Relaxed structures: P4/mbm Ta3B2(100) on R-3m Ti5Al2C3(0001)

5 cells of Ta3B2(100) on 12 of Ti5Al2C3(0001), with [010] along [1-210]; the film is strained by −0.8% and −3.0% in the plane and +0.9% along its normal. The learned potential PET-MAD placed the film on the substrate, for up to three pairs of terminations. DFT then relaxed up to 6 Å on each side of the interface, with the rest of the substrate held and the rest of the film rigid, and the same atoms of each slab alone.

The strained slab of P4/mbm Ta3B2(100) alone (40 B and 60 Ta atoms), relaxed in r2SCAN+rVV10:
100
Lattice="-6.1219 0 0 0 -15.9051 0 0 0 25.6" pbc="T T F"
Ta -4.958 -15.143 7.036
Ta -4.956 -11.966 7.036
Ta -4.958 -8.784 7.036
Ta -4.957 -5.6 7.036
Ta -4.956 -2.425 7.036
B -2.801 -15.147 7.899
B -2.801 -11.965 7.899
B -2.801 -8.784 7.899
B -2.801 -5.603 7.899
B -2.801 -2.421 7.899
Ta -1.009 -13.555 8.085
Ta -1.008 -10.375 8.085
Ta -1.008 -7.193 8.085
Ta -1.009 -4.012 8.085
Ta -1.008 -0.832 8.085
Ta -4.079 -13.556 9.08
Ta -4.079 -10.374 9.08
Ta -4.079 -7.194 9.079
Ta -4.079 -4.012 9.08
Ta -4.079 -0.831 9.079
B -5.838 -15.146 9.392
B -5.837 -11.965 9.392
B -5.838 -8.784 9.392
B -5.838 -5.603 9.392
B -5.838 -2.422 9.392
Ta -2.047 -15.146 10.155
Ta -2.047 -11.965 10.155
Ta -2.047 -8.784 10.155
Ta -2.047 -5.603 10.155
Ta -2.047 -2.422 10.155
B -4.456 -15.146 10.854
B -4.456 -11.965 10.854
B -4.456 -8.784 10.853
B -4.456 -5.603 10.854
B -4.456 -2.422 10.854
Ta -0.093 -13.556 11.245
Ta -0.093 -10.374 11.245
Ta -0.093 -7.193 11.245
Ta -0.093 -4.012 11.245
Ta -0.093 -0.831 11.245
Ta -3.156 -13.556 12.164
Ta -3.156 -10.374 12.164
Ta -3.156 -7.193 12.164
Ta -3.156 -4.012 12.164
Ta -3.156 -0.831 12.164
B -1.403 -15.146 12.593
B -1.403 -11.965 12.593
B -1.403 -8.784 12.593
B -1.403 -5.603 12.593
B -1.403 -2.422 12.593
Ta -5.133 -15.146 13.269
Ta -5.133 -11.965 13.269
Ta -5.133 -8.784 13.269
Ta -5.133 -5.603 13.269
Ta -5.133 -2.422 13.269
B -2.744 -15.146 13.929
B -2.744 -11.965 13.929
B -2.744 -8.784 13.929
B -2.744 -5.603 13.929
B -2.744 -2.422 13.929
Ta -0.973 -13.555 14.378
Ta -0.973 -10.374 14.378
Ta -0.973 -7.193 14.378
Ta -0.973 -4.012 14.378
Ta -0.973 -0.831 14.378
Ta -4.06 -13.556 15.257
Ta -4.06 -10.375 15.257
Ta -4.06 -7.194 15.257
Ta -4.06 -4.013 15.257
Ta -4.06 -0.832 15.257
B -5.806 -15.147 15.75
B -5.806 -11.966 15.75
B -5.806 -8.785 15.75
B -5.806 -5.604 15.75
B -5.806 -2.423 15.75
Ta -2.074 -15.146 16.338
Ta -2.074 -11.965 16.338
Ta -2.074 -8.784 16.338
Ta -2.074 -5.603 16.338
Ta -2.074 -2.422 16.338
B -4.429 -15.148 17.022
B -4.429 -11.967 17.022
B -4.429 -8.786 17.022
B -4.429 -5.605 17.022
B -4.429 -2.424 17.022
Ta -0.07 -13.555 17.568
Ta -0.07 -10.374 17.568
Ta -0.07 -7.193 17.568
Ta -0.07 -4.012 17.568
Ta -0.07 -0.831 17.568
Ta -3.118 -13.552 18.337
Ta -3.118 -10.371 18.337
Ta -3.118 -7.19 18.337
Ta -3.118 -4.009 18.337
Ta -3.118 -0.828 18.337
B -1.487 -15.146 18.534
B -1.487 -11.965 18.534
B -1.487 -8.784 18.534
B -1.487 -5.603 18.534
B -1.487 -2.422 18.534
